Relaxed crystal structures

OsC3O3I2 (C2/m), relaxed in r2SCAN+D3:
{"group": "C2/m", "cell": {"a": 11.029, "b": 7.792, "c": 9.653, "beta": 107.67}, "sites": [["Os", "4i", 0.0688, 0, 0.2246], ["C", "4i", 0.2392, 0, 0.2175], ["C", "8j", 0.0976, 0.1799, 0.3623], ["O", "4i", 0.3431, 0, 0.2193], ["O", "8j", 0.1114, 0.2932, 0.4404], ["I", "4g", 0, 0.2398, 0], ["I", "4i", 0.1789, 0, 0.7623]]}

IO3 (C2/m), relaxed in r2SCAN+D3:
{"group": "C2/m", "cell": {"a": 10.456, "b": 8.699, "c": 4.928, "beta": 93.97}, "sites": [["I", "4g", 0, 0.1763, 0], ["I", "4i", 0.2896, 0, 0.2172], ["O", "4i", 0.9351, 0, 0.2019], ["O", "8j", 0.9347, 0.3084, 0.238], ["O", "8j", 0.1563, 0.1656, 0.228], ["O", "4i", 0.3184, 0, 0.5689]]}

I2O5 (P-1), relaxed in r2SCAN+D3:
{"group": "P-1", "cell": {"a": 7.314, "b": 6.879, "c": 4.501, "alpha": 86.59, "beta": 103.85, "gamma": 76.96}, "sites": [["I", "2i", 0.1859, 0.8184, 1.1021], ["I", "2i", 0.2852, 0.3027, -0.0913], ["O", "2i", 0.0376, 1.1022, 0.2214], ["O", "2i", 0.2839, 0.5994, -0.1111], ["O", "2i", 0.3171, -0.0342, 0.9094], ["O", "2i", 0.0263, 0.3562, -0.2593], ["O", "2i", 0.3795, 0.2955, 0.579]]}

I2O5 (P-1), relaxed in r2SCAN+D3:
{"group": "P-1", "cell": {"a": 6.648, "b": 8.445, "c": 4.414, "alpha": 87.62, "beta": 106.17, "gamma": 109.25}, "sites": [["I", "2i", 0.1174, 0.8606, 0.9672], ["I", "2i", 0.4717, 0.2783, 0.47], ["O", "2i", 0.0455, 0.9482, 0.2808], ["O", "2i", 0.2192, 0.7127, 1.2565], ["O", "2i", 0.4634, 0.1199, 1.1952], ["O", "2i", 0.1516, 0.3029, 0.1824], ["O", "2i", 0.3966, 0.5418, 0.7093]]}

Os3C4O4I8 (C2/m), relaxed in r2SCAN+D3:
{"group": "C2/m", "cell": {"a": 6.965, "b": 12.385, "c": 12.119, "beta": 89}, "sites": [["Os", "2a", 0, 0, 0], ["Os", "4i", 0.0175, 0, 0.255], ["I", "4i", 0.6906, 0, 0.1363], ["I", "8j", 0.1766, 0.1557, 0.1188], ["I", "4i", 0.3295, 0, 0.3853], ["C", "8j", 0.9155, 0.1136, 0.3404], ["O", "8j", 0.8543, 0.1844, 0.39]]}

OsC3O3I3 (P-1), relaxed in r2SCAN+D3:
{"group": "P-1", "cell": {"a": 6.067, "b": 7.26, "c": 12.015, "alpha": 80.88, "beta": 82.3, "gamma": 71.35}, "sites": [["Os", "2i", 0.8784, 0.9046, 0.2793], ["I", "2i", 0.1383, 1.0241, 0.0849], ["I", "2i", 0.478, 0.1872, 0.205], ["I", "2i", 0.8083, 0.6173, 0.1738], ["C", "2i", 0.681, 0.8312, 0.4008], ["C", "2i", -0.0752, 1.0956, 0.3567], ["C", "2i", 0.1457, 0.7055, 0.3314], ["O", "2i", 0.5587, 0.7898, 0.4741], ["O", "2i", 0.2989, 0.5852, 0.3687], ["O", "2i", -0.048, 0.2013, 0.4109]]}

OsC3O3I3 (P-1), relaxed in r2SCAN+rVV10:
{"group": "P-1", "cell": {"a": 6.033, "b": 7.223, "c": 11.961, "alpha": 81.28, "beta": 82.3, "gamma": 70.54}, "sites": [["Os", "2i", 0.8841, 0.904, 0.2797], ["I", "2i", 0.1411, 0.0232, 0.0846], ["I", "2i", 0.4767, 0.1881, 0.2063], ["I", "2i", 0.8189, 0.6138, 0.1727], ["C", "2i", 0.6875, 0.83, 0.4016], ["C", "2i", 0.9254, 0.0979, 0.3582], ["C", "2i", 0.1578, 0.7047, 0.3314], ["O", "2i", 0.5653, 0.7884, 0.4752], ["O", "2i", 0.3148, 0.5846, 0.3686], ["O", "2i", 0.9488, 0.2054, 0.4132]]}

OsC2O2I2 (C2/c), relaxed in r2SCAN+D3:
{"group": "C2/c", "cell": {"a": 12.778, "b": 7.648, "c": 6.78, "beta": 97.13}, "sites": [["Os", "4e", 0, 0.1478, 0.25], ["I", "8f", 0.8757, 0.1143, 0.8971], ["C", "8f", 0.9189, 0.3165, 0.3556], ["O", "8f", 0.8719, 0.422, 0.4275]]}

OsC2O2I3 (Cm), relaxed in r2SCAN+D3:
{"group": "Cm", "cell": {"a": 11.793, "b": 13.814, "c": 6.805, "beta": 123.11}, "sites": [["Os", "4b", 0, 0.1452, 0], ["I", "4b", 0.2262, 0.1094, -0.0035], ["I", "4b", 0.7762, 0.157, 0.0142], ["I", "2a", 0.09, 0, 0.3408], ["I", "2a", 0.866, 0, 0.6622], ["C", "4b", 0.0813, 0.2392, 0.2335], ["C", "4b", 0.9368, 0.2382, 0.7644], ["O", "4b", 0.1246, 0.2988, 0.3738], ["O", "4b", 0.8987, 0.2969, 0.6227]]}

OsC3O3I3 (P-1), relaxed in r2SCAN+D3:
{"group": "P-1", "cell": {"a": 6.331, "b": 6.448, "c": 12.566, "alpha": 105.75, "beta": 81.19, "gamma": 90.8}, "sites": [["Os", "2i", 0.8698, 0.8805, 0.2427], ["I", "2i", 0.1509, 0.0335, 0.0854], ["I", "2i", 0.5397, 0.1538, 0.2368], ["I", "2i", 0.9568, 0.2286, 0.411], ["C", "2i", 0.6904, 0.7941, 0.357], ["C", "2i", 0.1109, 0.7238, 0.255], ["C", "2i", 0.7855, 0.6603, 0.1241], ["O", "2i", 0.5837, 0.7442, 0.4267], ["O", "2i", 0.2595, 0.6305, 0.2596], ["O", "2i", 0.7323, 0.5298, 0.0524]]}

OsC2O2I3 (P1), relaxed in r2SCAN+D3:
{"group": "P1", "cell": {"a": 9.06, "b": 9.531, "c": 6.753, "alpha": 90.92, "beta": 67.62, "gamma": 120.79}, "sites": [["Os", "1a", 0.599, 0.341, 0.474], ["Os", "1a", 0.412, 0.6486, 0.5571], ["I", "1a", 0.3207, 0.3635, 0.8141], ["I", "1a", 0.6214, 0.5685, 0.2062], ["I", "1a", 0.8943, 0.6211, 0.5503], ["I", "1a", 0.7262, 0.8318, 0.6313], ["I", "1a", 0.1127, 0.4486, 0.4689], ["I", "1a", 0.5632, 0.1298, 0.779], ["C", "1a", 0.2575, 0.6828, 0.8021], ["C", "1a", 0.4877, 0.8346, 0.3648], ["C", "1a", 0.7767, 0.3219, 0.242], ["C", "1a", 0.3975, 0.1669, 0.4356], ["O", "1a", 0.1558, 0.6974, 0.9525], ["O", "1a", 0.5374, 0.9474, 0.2396], ["O", "1a", 0.8834, 0.3075, 0.0974], ["O", "1a", 0.2674, 0.0601, 0.4174]]}

OsC2O2I3 (Cm), relaxed in r2SCAN+rVV10:
{"group": "Cm", "cell": {"a": 11.719, "b": 13.754, "c": 6.75, "beta": 123.17}, "sites": [["Os", "4b", 0, 0.1453, 0], ["I", "4b", 0.227, 0.1101, 0.9951], ["I", "4b", 0.7757, 0.1557, 0.0167], ["I", "2a", 0.0926, 0, 0.344], ["I", "2a", 0.8654, 0, 0.659], ["C", "4b", 0.0813, 0.2398, 0.2358], ["C", "4b", 0.9354, 0.239, 0.7625], ["O", "4b", 0.1242, 0.2996, 0.3775], ["O", "4b", 0.8968, 0.2982, 0.6198]]}
